Relaxed crystal structures

FeNi2Ir2 (R-3m), relaxed in r2SCAN:
{"group": "R-3m", "cell": {"a": 2.647, "c": 31.165}, "sites": [["Fe", "3a", 0, 0, 0], ["Ni", "6c", 0, 0, 0.3963], ["Ir", "6c", 0, 0, 0.2025]]}

FeIr2Zn2 (I4/mmm), relaxed in r2SCAN:
{"group": "I4/mmm", "cell": {"a": 3.026, "c": 14.73}, "sites": [["Fe", "2a", 0, 0, 0], ["Ir", "4e", 0, 0, 0.3998], ["Zn", "4e", 0, 0, 0.2013]]}

FeIr2Zn (P-6m2), relaxed in r2SCAN:
{"group": "P-6m2", "cell": {"a": 2.74, "c": 8.37}, "sites": [["Fe", "1a", 0, 0, 0], ["Zn", "1b", 0, 0, 0.5], ["Ir", "2h", "1/3", "2/3", 0.245]]}

Mg2FeIr2 (I4/mmm), relaxed in r2SCAN:
{"group": "I4/mmm", "cell": {"a": 3.066, "c": 16.355}, "sites": [["Fe", "2a", 0, 0, 0], ["Ir", "4e", 0, 0, 0.4114], ["Mg", "4e", 0, 0, 0.183]]}

Mg2FeIr2 (P4/nmm), relaxed in r2SCAN:
{"group": "P4/nmm", "origin": 2, "cell": {"a": 3.064, "c": 15.854}, "sites": [["Fe", "2c", 0.25, 0.25, 0.0458], ["Ir", "2c", 0.25, 0.25, 0.868], ["Mg", "2c", 0.25, 0.25, 0.2373], ["Ir", "2c", 0.25, 0.25, 0.6636], ["Mg", "2c", 0.25, 0.25, 0.4295]]}

Mg2FeIr2 (C2/m), relaxed in r2SCAN:
{"group": "C2/m", "cell": {"a": 8.725, "b": 5.447, "c": 16.764, "beta": 89.77}, "sites": [["Mg", "4i", 0.3278, 0, -0.0048], ["Mg", "4i", 0.0034, 0, 0.0837], ["Mg", "4i", 0.0044, 0, 0.243], ["Mg", "4i", 0.3295, 0, 0.295], ["Mg", "4i", 0.338, 0, 0.469], ["Ir", "4i", 0.4928, 0, 0.1428], ["Ir", "8j", 0.2519, 0.2484, 0.1458], ["Ir", "8j", 0.5826, 0.2477, 0.3826], ["Fe", "4i", 0.8318, 0, 0.3812], ["Fe", "4i", 0.6602, 0, 0.26], ["Fe", "2c", 0, 0, 0.5]]}

MgFe2Ir2 (P4/nmm), relaxed in r2SCAN:
{"group": "P4/nmm", "origin": 2, "cell": {"a": 3.002, "c": 16.084}, "sites": [["Fe", "2c", 0.25, 0.25, 0.0442], ["Ir", "2c", 0.25, 0.25, 0.8626], ["Fe", "2c", 0.25, 0.25, 0.2334], ["Ir", "2c", 0.25, 0.25, 0.6771], ["Mg", "2c", 0.25, 0.25, 0.4253]]}
